Relaxed structures: P4/ncc Sr3SiO5(101) on P63/mmc MoTe2(0001)

1 cell of Sr3SiO5(101) on 8 of MoTe2(0001), with [010] along [11-20]; the film is strained by +2.7% and −4.1% in the plane and +0.6% along its normal. The learned potential PET-MAD placed the film on the substrate, for up to three pairs of terminations. DFT then relaxed up to 6 Å on each side of the interface, with the rest of the substrate held and the rest of the film rigid, and the same atoms of each slab alone.

The interface (32 Mo, 70 O, 14 Si, 42 Sr and 64 Te atoms), relaxed in r2SCAN+rVV10:
222
Lattice="7.0916 0 0 0 12.2831 0 0 0 60.48" pbc="T T F"
Te 1.768 1.024 6.743
Te 5.314 1.024 6.743
Te 3.541 4.094 6.743
Te 7.087 4.094 6.743
Te 1.768 7.165 6.743
Te 5.314 7.165 6.743
Te 3.541 10.236 6.743
Te 7.087 10.236 6.743
Mo 3.539 2.048 8.533
Mo 7.085 2.048 8.533
Mo 1.766 5.119 8.533
Mo 5.312 5.119 8.533
Mo 3.539 8.19 8.533
Mo 7.085 8.19 8.533
Mo 1.766 11.26 8.533
Mo 5.312 11.26 8.533
Te 1.767 1.024 10.326
Te 5.313 1.024 10.326
Te 3.54 4.094 10.326
Te 7.086 4.094 10.326
Te 1.767 7.165 10.326
Te 5.313 7.165 10.326
Te 3.54 10.236 10.326
Te 7.086 10.236 10.326
Te 0 2.047 13.804
Te 3.546 2.047 13.804
Te 1.773 5.118 13.804
Te 5.319 5.118 13.804
Te 0 8.189 13.804
Te 3.546 8.189 13.804
Te 1.773 11.259 13.804
Te 5.319 11.259 13.804
Mo 1.773 1.024 15.6
Mo 5.319 1.024 15.6
Mo 0 4.094 15.6
Mo 3.546 4.094 15.6
Mo 1.773 7.165 15.6
Mo 5.319 7.165 15.6
Mo 0 10.236 15.6
Mo 3.546 10.236 15.6
Te 0 2.047 17.395
Te 3.546 2.047 17.395
Te 1.773 5.118 17.395
Te 5.319 5.118 17.395
Te 0 8.189 17.395
Te 3.546 8.189 17.395
Te 1.773 11.259 17.395
Te 5.319 11.259 17.395
Te 1.773 1.024 20.924
Te 5.319 1.024 20.924
Te 0 4.094 20.924
Te 3.546 4.094 20.924
Te 1.773 7.165 20.924
Te 5.319 7.165 20.924
Te 0 10.236 20.924
Te 3.546 10.236 20.924
Mo 0 2.047 22.719
Mo 3.546 2.047 22.719
Mo 1.773 5.118 22.719
Mo 5.319 5.118 22.719
Mo 0 8.189 22.719
Mo 3.546 8.189 22.719
Mo 1.773 11.259 22.719
Mo 5.319 11.259 22.719
Te 1.773 1.024 24.515
Te 5.319 1.024 24.515
Te 0 4.094 24.515
Te 3.546 4.094 24.515
Te 1.773 7.165 24.515
Te 5.319 7.165 24.515
Te 0 10.236 24.515
Te 3.546 10.236 24.515
Te 0.014 2.046 28.023
Te 3.544 2.039 27.998
Te 1.771 5.098 28.012
Te 5.317 5.096 28.027
Te 3.551 8.161 28.024
Te 7.084 8.154 28.007
Te 1.776 11.243 27.995
Te 5.319 11.232 27.989
Mo 1.8 0.996 29.806
Mo 5.307 0.994 29.771
Mo 0.011 4.103 29.831
Mo 3.531 4.072 29.818
Mo 1.759 7.136 29.794
Mo 5.33 7.132 29.825
Mo 0.004 10.211 29.785
Mo 3.542 10.233 29.797
Te 7.089 2.008 31.541
Te 3.564 2.026 31.611
Te 1.785 5.095 31.643
Te 5.299 5.085 31.616
Te 0.006 8.174 31.606
Te 3.536 8.171 31.554
Te 1.762 11.235 31.586
Te 5.334 11.242 31.577
O 1.94 3.36 33.952
O 6.852 5.672 34.388
O 3.33 11.49 34.471
Sr 6.914 2.779 34.762
O 4.362 6.721 34.895
Sr 3.195 8.867 34.887
O 0.986 0.57 35.102
O 0.994 10.191 35.058
Sr 3.315 1.952 35.19
Sr 2.188 5.315 35.172
Si 5.468 5.55 35.233
O 4.765 4.081 35.295
Si 1.922 11.531 35.302
Sr 5.785 11.565 35.26
Sr 6.883 8.072 35.479
O 5.404 1.295 36.392
O 4.939 9.424 36.48
O 1.869 7.706 36.589
O 5.961 5.927 36.756
O 2.4 11.595 36.867
O 0.664 3.468 36.974
Sr 0.58 0.884 37.741
O 2.733 4.974 37.792
Sr 4.073 6.998 37.775
O 2.849 2.343 37.935
Sr 5.27 3.633 37.894
O 6.457 11.05 37.935
Si 5.493 9.746 37.999
Si 1.86 3.625 38.067
Sr 1.732 9.758 38.254
Sr 4.05 0.286 38.407
Sr 0.481 6.322 38.476
O 6.344 8.444 38.459
O 4.308 10.047 39.083
O 1.162 3.796 39.546
O 5.385 5.596 39.536
O 6.096 1.544 39.57
O 1.866 12.115 39.699
O 2.917 7.527 39.868
Sr 3.171 5.092 40.659
O 1.09 9.319 40.662
Sr 6.723 11.252 40.651
Sr 5.416 7.879 40.924
Si 5.373 1.778 41.016
O 4.269 2.965 40.98
Si 1.828 7.918 41.026
Sr 1.869 1.821 41.117
O 0.725 6.731 41.059
O 4.639 0.377 41.382
Sr 6.718 4.608 41.384
Sr 3.177 10.73 41.392
O 6.463 2.173 42.171
O 5.411 9.864 42.345
O 4.707 5.901 42.496
O 2.553 8.151 42.471
O 1.848 4.189 42.624
O 0.793 11.883 42.797
O 2.623 1.392 43.584
Sr 4.082 3.325 43.574
Sr 0.542 9.447 43.583
Si 5.432 6.135 43.941
O 6.537 7.321 43.904
Sr 5.387 12.235 43.851
Sr 1.846 6.176 44.047
O 2.985 11.085 43.985
Si 1.885 12.276 43.951
Sr 0.536 2.803 44.316
O 6.166 4.733 44.307
Sr 4.086 8.963 44.308
O 4.345 6.532 45.099
O 5.393 1.939 45.27
O 1.162 0.228 45.397
O 6.096 10.259 45.421
O 1.866 8.547 45.55
O 2.917 3.959 45.719
Sr 3.171 1.524 46.51
O 1.09 5.751 46.513
Sr 6.723 7.684 46.502
Sr 5.416 4.311 46.775
O 4.269 11.679 46.831
O 0.725 3.162 46.91
Si 1.828 4.35 46.877
Si 5.373 10.493 46.867
Sr 1.869 10.536 46.968
Sr 6.718 1.039 47.235
Sr 3.177 7.162 47.243
O 4.639 9.092 47.233
O 6.463 10.888 48.022
O 5.411 6.295 48.196
O 4.707 2.333 48.347
O 2.553 4.583 48.322
O 1.848 0.621 48.475
O 0.793 8.314 48.648
O 2.739 9.996 49.393
Sr 4.008 12.11 49.421
Sr 0.482 5.819 49.47
Sr 5.312 8.653 49.623
Si 1.9 8.671 49.801
Si 5.351 2.518 49.855
O 2.898 7.397 49.948
O 6.374 3.777 49.993
Sr 1.726 2.507 50.079
Sr 0.501 11.472 50.139
O 6.181 1.155 50.19
Sr 4.11 5.26 50.161
O 4.113 2.742 50.888
O 5.926 6.829 51.071
O 2.414 0.166 51.203
O 5.407 10.635 51.237
O 1.275 8.979 51.296
O 1.842 4.874 51.48
Sr 3.307 10.305 52.276
Sr 2.189 6.881 52.527
Si 5.444 6.91 52.642
O 1.339 2.031 52.721
Sr 6.87 4.162 52.684
Si 1.95 0.523 52.75
Sr 5.686 0.757 52.803
O 4.485 5.611 52.85
O 4.516 8.255 52.893
Sr 6.709 9.557 52.957
O 0.78 11.669 53.052
Sr 3.411 3.406 53.225
O 6.861 6.986 53.465
O 3.318 0.239 53.577
O 5.491 2.757 53.743

The strained slab of P4/ncc Sr3SiO5(101) alone (70 O, 14 Si and 42 Sr atoms), relaxed in r2SCAN+rVV10:
126
Lattice="7.0916 0 0 0 12.2831 0 0 0 33.6" pbc="T T F"
O 1.953 3.366 6.989
O 6.874 5.824 7.215
O 3.325 11.446 7.268
Sr 6.955 2.763 7.532
O 4.353 6.743 7.71
Sr 3.183 8.859 7.772
O 0.981 10.164 7.832
O 0.949 0.529 7.895
Sr 2.18 5.345 7.97
Si 5.495 5.589 8.037
Sr 3.316 1.947 8.061
O 4.85 4.095 8.066
Si 1.909 11.508 8.094
Sr 5.762 11.551 8.188
Sr 6.881 8.083 8.452
O 5.398 1.275 9.272
O 4.893 9.427 9.367
O 1.886 7.77 9.496
O 5.947 5.94 9.588
O 2.386 11.579 9.666
O 0.587 3.424 9.854
Sr 0.566 0.881 10.582
O 2.675 4.969 10.597
Sr 4.052 6.969 10.631
Sr 5.267 3.627 10.698
O 2.822 2.342 10.761
O 6.459 11.031 10.77
Si 1.817 3.616 10.902
Si 5.477 9.742 10.875
Sr 1.75 9.772 11.13
Sr 4.027 0.3 11.269
Sr 0.462 6.303 11.343
O 6.326 8.431 11.308
O 4.319 10.067 11.974
O 6.087 1.538 12.425
O 1.153 3.791 12.401
O 5.37 5.586 12.379
O 1.857 12.11 12.554
O 2.908 7.521 12.723
Sr 3.163 5.086 13.514
O 1.081 9.313 13.517
Sr 6.714 11.246 13.506
O 4.26 2.959 13.835
Sr 5.408 7.873 13.779
Si 5.364 1.772 13.871
O 0.716 6.725 13.914
Si 1.819 7.913 13.88
Sr 1.86 1.815 13.972
O 4.63 0.371 14.237
Sr 6.709 4.602 14.238
Sr 3.168 10.724 14.247
O 6.454 2.167 15.026
O 5.402 9.858 15.2
O 2.544 8.145 15.326
O 4.698 5.896 15.351
O 1.839 4.183 15.479
O 0.784 11.877 15.652
O 2.614 1.387 16.439
Sr 4.073 3.319 16.429
Sr 0.533 9.442 16.438
Sr 5.378 12.23 16.706
Si 5.423 6.129 16.796
O 6.529 7.315 16.759
O 2.976 11.079 16.84
Si 1.876 12.27 16.805
Sr 1.837 6.171 16.902
Sr 0.527 2.797 17.171
O 6.157 4.727 17.162
Sr 4.077 8.958 17.163
O 4.336 6.526 17.954
O 5.385 1.933 18.125
O 1.153 0.222 18.252
O 6.087 10.253 18.276
O 1.857 8.541 18.405
O 2.908 3.953 18.574
Sr 3.163 1.518 19.365
O 1.081 5.745 19.368
Sr 6.714 7.678 19.357
Sr 5.408 4.305 19.63
Si 1.819 4.344 19.732
Si 5.364 10.487 19.722
O 4.26 11.674 19.686
O 0.716 3.157 19.765
Sr 1.86 10.53 19.823
Sr 6.709 1.034 20.09
Sr 3.168 7.156 20.098
O 4.63 9.086 20.088
O 6.454 10.882 20.877
O 5.402 6.29 21.051
O 4.698 2.327 21.202
O 2.544 4.577 21.177
O 1.839 0.615 21.33
O 0.784 8.309 21.503
O 2.73 9.99 22.248
Sr 0.473 5.813 22.324
Sr 4 12.104 22.276
Sr 5.303 8.647 22.478
Si 5.342 2.513 22.71
Si 1.891 8.665 22.656
O 6.365 3.772 22.849
O 2.889 7.391 22.802
Sr 1.717 2.501 22.934
O 6.172 1.149 23.045
Sr 4.101 5.254 23.017
Sr 0.492 11.466 22.994
O 4.104 2.736 23.742
O 5.917 6.823 23.926
O 2.406 0.161 24.058
O 5.398 10.63 24.092
O 1.266 8.973 24.151
O 1.833 4.868 24.335
Sr 3.298 10.299 25.131
Sr 2.18 6.875 25.382
Sr 6.861 4.157 25.539
Si 5.435 6.904 25.497
Si 1.941 0.517 25.605
O 1.33 2.026 25.576
Sr 5.678 0.751 25.658
O 4.476 5.605 25.704
O 4.507 8.249 25.748
Sr 6.7 9.551 25.811
O 0.771 11.663 25.907
Sr 3.402 3.401 26.08
O 6.853 6.98 26.32
O 3.309 0.233 26.432
O 5.482 2.751 26.598

The interface (32 Mo, 70 O, 14 Si, 42 Sr and 64 Te atoms), relaxed in r2SCAN+rVV10:
222
Lattice="7.0916 0 0 0 12.2831 0 0 0 60.48" pbc="T T F"
Te 1.768 1.024 6.755
Te 5.314 1.024 6.755
Te 3.541 4.094 6.755
Te 7.087 4.094 6.755
Te 1.768 7.165 6.755
Te 5.314 7.165 6.755
Te 3.541 10.236 6.755
Te 7.087 10.236 6.755
Mo 3.539 2.048 8.544
Mo 7.085 2.048 8.544
Mo 1.766 5.119 8.544
Mo 5.312 5.119 8.544
Mo 3.539 8.19 8.544
Mo 7.085 8.19 8.544
Mo 1.766 11.26 8.544
Mo 5.312 11.26 8.544
Te 1.767 1.024 10.338
Te 5.313 1.024 10.338
Te 3.54 4.094 10.338
Te 7.086 4.094 10.338
Te 1.767 7.165 10.338
Te 5.313 7.165 10.338
Te 3.54 10.236 10.338
Te 7.086 10.236 10.338
Te 0 2.047 13.816
Te 3.546 2.047 13.816
Te 1.773 5.118 13.816
Te 5.319 5.118 13.816
Te 0 8.189 13.816
Te 3.546 8.189 13.816
Te 1.773 11.259 13.816
Te 5.319 11.259 13.816
Mo 1.773 1.024 15.611
Mo 5.319 1.024 15.611
Mo 0 4.094 15.611
Mo 3.546 4.094 15.611
Mo 1.773 7.165 15.611
Mo 5.319 7.165 15.611
Mo 0 10.236 15.611
Mo 3.546 10.236 15.611
Te 0 2.047 17.407
Te 3.546 2.047 17.407
Te 1.773 5.118 17.407
Te 5.319 5.118 17.407
Te 0 8.189 17.407
Te 3.546 8.189 17.407
Te 1.773 11.259 17.407
Te 5.319 11.259 17.407
Te 1.773 1.024 20.936
Te 5.319 1.024 20.936
Te 0 4.094 20.936
Te 3.546 4.094 20.936
Te 1.773 7.165 20.936
Te 5.319 7.165 20.936
Te 0 10.236 20.936
Te 3.546 10.236 20.936
Mo 0 2.047 22.731
Mo 3.546 2.047 22.731
Mo 1.773 5.118 22.731
Mo 5.319 5.118 22.731
Mo 0 8.189 22.731
Mo 3.546 8.189 22.731
Mo 1.773 11.259 22.731
Mo 5.319 11.259 22.731
Te 1.773 1.024 24.526
Te 5.319 1.024 24.526
Te 0 4.094 24.526
Te 3.546 4.094 24.526
Te 1.773 7.165 24.526
Te 5.319 7.165 24.526
Te 0 10.236 24.526
Te 3.546 10.236 24.526
Te 3.502 2.135 27.903
Te 1.703 5.124 27.994
Te 3.514 8.188 28.034
Te 7.077 8.17 27.968
Te 1.846 11.311 27.995
Te 5.272 5.114 28.107
Te 0.046 2.004 28.151
Te 5.365 11.396 28.216
Mo 3.389 4.048 29.823
Mo 1.703 7.138 29.822
Mo 5.319 7.247 29.836
Mo 0.187 10.136 29.793
Mo 3.472 10.201 29.841
Mo 1.999 1.026 29.881
Mo 5.109 1.377 29.884
Mo 0.036 4.116 29.854
Te 5.422 11.32 31.294
Te 5.246 5.119 31.53
Te 0.038 2.02 31.578
Te 0.008 8.208 31.632
Te 3.487 8.162 31.603
Te 1.798 11.272 31.646
Te 1.746 5.143 31.661
Te 3.497 2.217 31.813
O 5.596 10.99 33.231
O 3.465 0.562 34.31
O 6.998 6.595 34.266
Sr 3.466 10.286 34.449
Sr 6.891 4.06 34.511
O 4.675 8.086 34.781
Sr 5.943 0.589 34.905
O 1.2 2.028 34.89
Sr 6.955 9.541 34.958
Sr 2.325 6.841 35.104
Si 5.63 6.804 35.116
O 1.177 11.623 35.138
Si 2.1 0.682 35.166
O 4.709 5.441 35.189
Sr 3.467 3.311 35.279
O 5.567 2.716 36.117
O 1.996 8.964 36.188
O 5.076 10.821 36.277
O 1.123 4.77 36.566
O 6.174 7.146 36.619
O 2.623 0.915 36.701
Sr 0.731 2.301 37.52
Sr 4.304 8.446 37.514
O 2.925 6.433 37.615
O 6.608 0.201 37.735
Sr 5.448 5.065 37.822
Si 5.655 11.168 37.77
O 3.15 3.802 37.869
Si 2.108 5.046 37.852
Sr 1.883 11.201 37.906
Sr 0.685 7.812 38.236
O 6.514 9.873 38.242
Sr 4.254 1.671 38.262
O 4.47 11.461 38.862
O 6.261 2.98 39.318
O 1.326 5.233 39.295
O 5.553 7.038 39.325
O 2.031 1.269 39.447
O 3.082 8.963 39.617
Sr 6.887 0.405 40.4
Sr 3.336 6.529 40.408
O 1.255 10.756 40.411
O 4.433 4.401 40.729
Sr 5.581 9.315 40.673
Si 5.538 3.215 40.765
O 0.889 8.167 40.807
Si 1.992 9.355 40.774
Sr 2.034 3.258 40.866
O 4.803 1.813 41.131
Sr 6.882 6.044 41.132
Sr 3.341 12.166 41.141
O 6.628 3.609 41.92
O 5.576 11.3 42.093
O 4.871 7.338 42.245
O 2.718 9.588 42.22
O 2.013 5.626 42.373
O 0.957 1.036 42.545
O 2.788 2.829 43.333
Sr 4.247 4.761 43.322
Sr 0.706 10.884 43.332
Sr 5.552 1.389 43.6
O 3.149 0.239 43.733
Si 2.049 1.43 43.699
Si 5.597 7.572 43.69
O 6.702 8.758 43.653
Sr 2.01 7.613 43.795
Sr 0.7 4.239 44.065
O 6.33 6.169 44.056
Sr 4.251 10.4 44.057
O 4.51 7.968 44.848
O 5.558 3.376 45.019
O 1.326 1.665 45.146
O 6.261 11.695 45.169
O 2.031 9.984 45.298
O 3.082 5.395 45.468
Sr 3.336 2.96 46.259
O 1.255 7.188 46.262
Sr 6.887 9.12 46.251
Sr 5.581 5.747 46.524
O 4.433 0.833 46.58
Si 1.992 5.787 46.625
Si 5.538 11.93 46.616
O 0.889 4.599 46.658
Sr 2.034 11.973 46.717
Sr 6.882 2.476 46.983
Sr 3.341 8.598 46.992
O 4.803 10.528 46.982
O 6.628 0.041 47.771
O 5.576 7.732 47.944
O 4.871 3.77 48.096
O 2.718 6.019 48.071
O 2.013 2.058 48.224
O 0.957 9.751 48.396
Sr 0.697 7.339 49.118
O 2.878 11.462 49.139
Sr 4.177 1.202 49.184
Si 5.643 3.979 49.528
O 6.678 5.22 49.503
Sr 1.903 3.964 49.625
Si 2.035 10.14 49.568
Sr 5.509 10.111 49.614
O 3.058 8.878 49.725
O 6.459 2.61 49.81
Sr 0.721 0.592 49.939
Sr 4.246 6.756 49.864
O 4.654 4.256 50.82
O 6.158 7.969 50.787
O 2.589 1.858 50.972
O 1.258 10.491 50.956
O 5.497 0.096 51.076
O 2.046 6.235 51.191
Sr 7.018 5.74 52.017
Sr 5.758 2.135 52.202
Si 5.69 8.267 52.346
Sr 3.39 11.732 52.345
O 1.153 3.654 52.388
O 4.941 9.702 52.353
Si 2.005 2.233 52.465
Sr 2.403 8.509 52.503
Sr 3.329 4.964 52.744
O 4.661 7.002 52.66
O 0.931 1.044 52.789
O 7.063 8.146 53.192
Sr 0.076 10.96 53.175
O 3.387 2.44 53.326
O 2.186 10.429 53.732

The strained slab of P4/ncc Sr3SiO5(101) alone (70 O, 14 Si and 42 Sr atoms), relaxed in r2SCAN+rVV10:
126
Lattice="7.0916 0 0 0 12.2831 0 0 0 33.6" pbc="T T F"
O 5.716 10.911 6.84
O 3.533 1.003 7.225
O 6.986 6.686 7.164
Sr 3.612 10.37 7.381
O 1.088 2.053 7.74
Sr 6.888 4.116 7.704
O 4.573 8.063 7.762
Sr 5.955 0.599 7.923
O 4.681 5.424 7.912
Si 5.586 6.806 8.011
O 1.455 11.639 8.032
Si 2.155 0.82 8.053
Sr 6.986 9.541 8.061
Sr 2.292 6.879 8.226
Sr 3.476 3.34 8.427
O 5.6 2.895 9.273
O 1.991 8.918 9.324
O 2.597 1.116 9.62
O 1.215 4.76 9.578
O 6.12 7.013 9.551
O 4.495 10.931 9.671
O 6.603 0.16 10.505
Sr 4.299 8.443 10.51
Sr 0.702 2.291 10.564
O 2.972 6.411 10.647
Sr 1.954 11.186 10.698
Si 5.599 11.2 10.836
Si 2.138 5.046 10.912
Sr 5.433 5.064 10.93
O 3.167 3.804 10.987
O 6.486 9.847 11.011
Sr 4.236 1.662 11.308
Sr 0.65 7.819 11.256
O 4.815 11.586 12.216
O 6.265 3.015 12.348
O 1.33 5.268 12.325
O 5.572 7.074 12.342
O 2.035 1.304 12.477
O 3.086 8.998 12.647
Sr 6.891 0.44 13.43
Sr 3.34 6.563 13.438
O 1.259 10.79 13.441
Sr 5.585 9.35 13.703
Si 5.542 3.249 13.795
O 4.437 4.436 13.759
O 0.893 8.202 13.837
Si 1.996 9.389 13.804
Sr 2.037 3.292 13.896
O 4.807 1.848 14.161
Sr 6.886 6.079 14.162
Sr 3.345 12.201 14.171
O 6.632 3.644 14.95
O 5.58 11.335 15.123
O 2.722 9.622 15.25
O 4.875 7.372 15.275
O 2.017 5.66 15.403
O 0.961 1.071 15.575
O 2.792 2.864 16.363
Sr 4.25 4.796 16.352
Sr 0.71 10.919 16.362
Sr 5.556 1.423 16.63
Si 2.053 1.464 16.729
Si 5.601 7.606 16.72
O 6.706 8.792 16.683
O 3.153 0.273 16.763
Sr 2.014 7.648 16.825
Sr 0.704 4.274 17.095
O 6.334 6.204 17.086
Sr 4.255 10.435 17.087
O 4.513 8.003 17.878
O 5.562 3.41 18.049
O 1.33 1.699 18.176
O 6.265 11.73 18.199
O 2.035 10.018 18.328
O 3.086 5.43 18.498
Sr 3.34 2.995 19.289
O 1.259 7.222 19.292
Sr 6.891 9.155 19.281
O 4.437 0.867 19.61
Sr 5.585 5.782 19.554
Si 5.542 11.964 19.646
O 0.893 4.634 19.688
Si 1.996 5.821 19.655
Sr 2.037 12.007 19.747
Sr 6.886 2.51 20.013
Sr 3.345 8.633 20.022
O 4.807 10.563 20.012
O 6.632 0.076 20.801
O 5.58 7.767 20.974
O 4.875 3.804 21.126
O 2.722 6.054 21.101
O 2.017 2.092 21.254
O 0.961 9.786 21.426
Sr 0.701 7.374 22.148
Sr 4.181 1.237 22.213
O 2.882 11.497 22.169
O 6.682 5.255 22.533
Si 5.646 4.014 22.558
Sr 5.513 10.145 22.644
Si 2.038 10.175 22.598
Sr 1.907 3.999 22.654
O 6.463 2.644 22.84
O 3.062 8.913 22.755
Sr 4.25 6.791 22.894
Sr 0.725 0.627 22.969
O 4.658 4.291 23.85
O 6.162 8.003 23.817
O 2.593 1.893 24.002
O 1.262 10.525 23.986
O 5.501 0.131 24.106
O 2.05 6.269 24.221
Sr 7.022 5.774 25.047
Sr 5.761 2.169 25.232
O 1.157 3.688 25.418
Si 5.693 8.302 25.376
O 4.945 9.737 25.383
Sr 3.394 11.767 25.375
Si 2.009 2.267 25.495
Sr 2.407 8.544 25.533
O 4.665 7.037 25.69
O 0.934 1.078 25.819
Sr 3.333 4.999 25.774
O 7.067 8.181 26.222
Sr 0.08 10.994 26.205
O 3.391 2.475 26.356
O 2.19 10.463 26.762
